Relaxed structures: P63mc CdSe(10-10) on P43212 Y2Ge2O7(001)

3 cells of CdSe(10-10) on 2 of Y2Ge2O7(001), with [0001] along [100]; the film is strained by +4.7% and −3.5% in the plane and −1.0% along its normal. The learned potential PET-MAD placed the film on the substrate, for up to three pairs of terminations. DFT then relaxed up to 6 Å on each side of the interface, with the rest of the substrate held and the rest of the film rigid, and the same atoms of each slab alone.

The interface (36 Cd, 24 Ge, 84 O, 36 Se and 24 Y atoms), relaxed in r2SCAN+rVV10:
204
Lattice="6.7994 0 0 0 13.5989 0 0 0 56" pbc="T T F"
O 4.925 4.329 7.377
O 4.925 11.129 7.377
O 3.517 1.601 7.816
O 3.517 8.401 7.816
Y 4.157 6.213 8.081
Y 4.157 13.012 8.081
Ge 3.965 3.221 8.349
Ge 3.965 10.021 8.349
O 2.838 4.617 8.867
O 2.838 11.417 8.867
O 4.879 2.674 9.826
O 4.879 9.473 9.826
O 4.721 6.166 10.158
O 4.721 12.965 10.158
O 0.413 4.547 10.843
O 0.413 11.346 10.843
O 0.568 0.327 10.933
O 0.568 7.126 10.933
Y 2.503 5.666 11.046
Y 2.503 12.466 11.046
Ge 6.141 5.892 11.153
Ge 6.141 12.692 11.153
Ge 4.099 2.351 11.378
Y 0.832 2.493 11.422
Ge 4.099 9.151 11.378
Y 0.832 9.292 11.422
O 2.88 3.585 11.533
O 2.88 10.384 11.533
O 2.958 1.055 11.821
O 2.958 7.854 11.821
O 5.568 2.26 12.307
O 5.568 9.059 12.307
O 5.393 5.604 12.739
O 5.393 12.403 12.739
O 2.385 5.554 13.33
O 2.385 12.353 13.33
O 1.097 2.971 13.657
O 1.097 9.771 13.657
Y 2.398 0.845 14.195
Y 2.398 7.645 14.195
O 0.214 0.526 14.339
O 3.614 2.873 14.308
Ge 2.36 4.078 14.256
O 0.214 7.326 14.339
O 3.614 9.673 14.308
Ge 2.36 10.877 14.256
Ge 5.76 6.121 14.392
Ge 5.76 12.921 14.392
Y 5.798 2.554 14.453
Y 5.798 9.354 14.453
O 4.497 0.428 14.991
O 4.497 7.228 14.991
O 5.827 4.652 15.32
O 5.827 11.451 15.32
O 2.056 4.743 15.871
O 2.056 11.543 15.871
O 2.148 0.973 16.422
O 2.148 7.772 16.422
O 6.371 2.303 16.752
O 6.371 9.102 16.752
Y 4.245 1.001 17.29
Y 4.245 7.801 17.29
Ge 0.678 1.04 17.35
O 3.926 3.186 17.434
O 6.273 6.585 17.403
Ge 0.678 7.839 17.35
O 3.926 9.985 17.434
O 6.273 13.385 17.403
Ge 2.722 4.439 17.487
Y 5.954 4.401 17.548
Ge 2.722 11.239 17.487
Y 5.954 11.201 17.548
O 3.828 5.702 18.086
O 3.828 12.502 18.086
O 1.252 4.372 18.415
O 1.252 11.172 18.415
O 1.344 1.344 18.966
O 1.344 8.143 18.966
O 4.372 1.252 19.517
O 4.372 8.052 19.517
O 5.702 3.828 19.846
O 5.702 10.628 19.846
Ge 4.439 2.722 20.445
Y 4.401 5.954 20.384
Ge 4.439 9.521 20.445
Y 4.401 12.754 20.384
O 3.186 3.926 20.498
O 6.585 6.273 20.529
O 3.186 10.725 20.498
O 6.585 13.073 20.529
Ge 1.04 0.678 20.581
Y 1.001 4.245 20.642
Ge 1.04 7.478 20.581
Y 1.001 11.044 20.642
O 2.3 6.393 21.183
O 2.321 13.213 21.206
O 0.891 8.917 21.534
O 0.932 2.118 21.554
O 4.759 2.166 22.088
O 4.813 9.05 22.125
O 4.556 5.874 22.631
O 0.422 11.246 22.748
O 4.648 12.692 22.689
O 0.403 4.463 22.816
Ge 6.021 5.6 23.516
Y 2.417 5.907 23.534
Ge 6.162 12.436 23.494
Ge 3.849 9.182 23.612
Y 2.575 12.681 23.622
O 0.502 0.134 23.687
Y 0.675 2.342 23.738
Ge 3.983 2.443 23.65
O 2.807 3.719 23.687
Y 0.532 9.153 23.702
O 2.795 10.544 23.743
O 0.303 6.932 23.755
O 2.545 8.074 23.947
O 2.789 1.271 24.312
O 5.361 1.972 24.64
O 5.127 8.774 24.758
O 5.715 4.648 24.959
O 6.079 11.494 24.995
O 3.364 6.139 25.538
O 3.553 12.595 25.651
Ge 4.47 4.935 26.221
Y 4.036 1.19 26.354
Ge 4.982 11.827 26.361
Y 4.238 8.011 26.633
O 3.979 3.371 26.74
O 5.537 13.352 27.116
O 5.265 6.156 27.247
O 4.964 10.274 27.175
Se 2.11 9.705 28.396
Se 2.272 0.774 28.674
Se 2.141 5.418 28.681
Cd 6.377 9.978 28.948
Cd 6.501 0.579 28.978
Cd 6.391 5.436 29.026
Cd 2.856 11.955 29.744
Se 5.575 2.99 29.808
Cd 2.897 3.164 29.832
Cd 2.661 7.606 30.016
Se 5.367 7.742 29.965
Se 5.485 12.089 30.175
Se 2.137 3.067 32.424
Cd 6.283 3.061 32.371
Se 2.184 12.113 32.373
Se 2.043 7.611 32.547
Cd 6.207 7.615 32.471
Cd 6.383 12.138 32.629
Cd 2.85 0.8 33.641
Se 5.492 0.806 33.599
Cd 2.85 5.333 33.641
Se 5.492 5.339 33.599
Cd 2.85 9.866 33.641
Se 5.492 9.872 33.599
Cd 6.249 0.805 36.133
Cd 6.249 5.338 36.133
Cd 6.249 9.871 36.133
Se 2.091 0.801 36.175
Se 2.091 5.333 36.175
Se 2.091 9.866 36.175
Se 5.492 3.072 37.309
Se 5.492 7.605 37.309
Se 5.492 12.138 37.309
Cd 2.85 3.067 37.352
Cd 2.85 7.599 37.352
Cd 2.85 12.132 37.352
Cd 6.249 3.072 39.844
Cd 6.249 7.605 39.844
Cd 6.249 12.138 39.844
Se 2.091 3.067 39.885
Se 2.091 7.6 39.885
Se 2.091 12.133 39.885
Se 5.492 0.806 41.02
Se 5.492 5.339 41.02
Se 5.492 9.872 41.02
Cd 2.85 0.8 41.062
Cd 2.85 5.333 41.062
Cd 2.85 9.866 41.062
Se 2.091 0.801 43.596
Cd 6.249 0.805 43.554
Se 2.091 5.333 43.596
Cd 6.249 5.338 43.554
Se 2.091 9.866 43.596
Cd 6.249 9.871 43.554
Cd 2.884 3.066 44.714
Se 5.528 3.072 44.741
Cd 2.884 7.599 44.714
Se 5.528 7.605 44.741
Cd 2.884 12.132 44.714
Se 5.528 12.138 44.741
Se 2.134 3.067 47.263
Cd 6.229 3.066 47.332
Se 2.134 7.6 47.263
Cd 6.229 7.599 47.332
Se 2.134 12.133 47.263
Cd 6.229 12.132 47.332
Cd 3.312 0.8 47.837
Cd 3.312 5.333 47.837
Cd 3.312 9.866 47.837
Se 5.715 0.801 48.607
Se 5.715 5.333 48.607
Se 5.715 9.867 48.607

The strained slab of P63mc CdSe(10-10) alone (36 Cd and 36 Se atoms), relaxed in r2SCAN+rVV10:
72
Lattice="6.7994 0 0 0 13.5989 0 0 0 33.6" pbc="T T F"
Se 2.345 0.812 6.792
Se 2.344 5.343 6.79
Se 2.346 9.878 6.789
Cd 6.739 0.806 7.56
Cd 6.739 5.341 7.562
Cd 6.741 9.874 7.557
Cd 2.86 3.078 8.065
Se 5.561 3.075 8.139
Cd 2.863 7.609 8.062
Se 5.561 7.61 8.141
Cd 2.86 12.143 8.063
Se 5.56 12.14 8.139
Se 2.159 3.074 10.658
Cd 6.318 3.079 10.684
Se 2.16 7.605 10.655
Cd 6.321 7.61 10.686
Se 2.16 12.139 10.656
Cd 6.321 12.144 10.684
Cd 2.882 0.805 11.845
Se 5.524 0.811 11.802
Cd 2.882 5.338 11.845
Se 5.524 5.344 11.802
Cd 2.882 9.871 11.845
Se 5.524 9.877 11.802
Cd 6.282 0.81 14.336
Cd 6.282 5.343 14.336
Cd 6.282 9.876 14.336
Se 2.123 0.806 14.378
Se 2.123 5.339 14.378
Se 2.123 9.871 14.378
Se 5.524 3.077 15.513
Se 5.524 7.61 15.513
Se 5.524 12.143 15.513
Cd 2.882 3.072 15.555
Cd 2.882 7.605 15.555
Cd 2.882 12.137 15.555
Cd 6.282 3.077 18.047
Cd 6.282 7.61 18.047
Cd 6.282 12.143 18.047
Se 2.123 3.072 18.089
Se 2.123 7.605 18.089
Se 2.123 12.138 18.089
Se 5.524 0.811 19.223
Se 5.524 5.344 19.223
Se 5.524 9.877 19.223
Cd 2.882 0.805 19.266
Cd 2.882 5.338 19.266
Cd 2.882 9.871 19.266
Se 2.123 0.806 21.799
Cd 6.282 0.81 21.758
Se 2.123 5.339 21.799
Cd 6.282 5.343 21.758
Se 2.123 9.871 21.799
Cd 6.282 9.876 21.758
Cd 2.917 3.071 22.918
Se 5.56 3.077 22.945
Cd 2.917 7.604 22.918
Se 5.56 7.61 22.945
Cd 2.917 12.137 22.918
Se 5.56 12.143 22.945
Se 2.166 3.072 25.467
Cd 6.262 3.071 25.536
Se 2.166 7.605 25.467
Cd 6.262 7.604 25.536
Se 2.166 12.138 25.467
Cd 6.262 12.137 25.536
Cd 3.344 0.805 26.041
Cd 3.344 5.338 26.041
Cd 3.344 9.871 26.041
Se 5.748 0.806 26.811
Se 5.748 5.339 26.811
Se 5.748 9.872 26.811
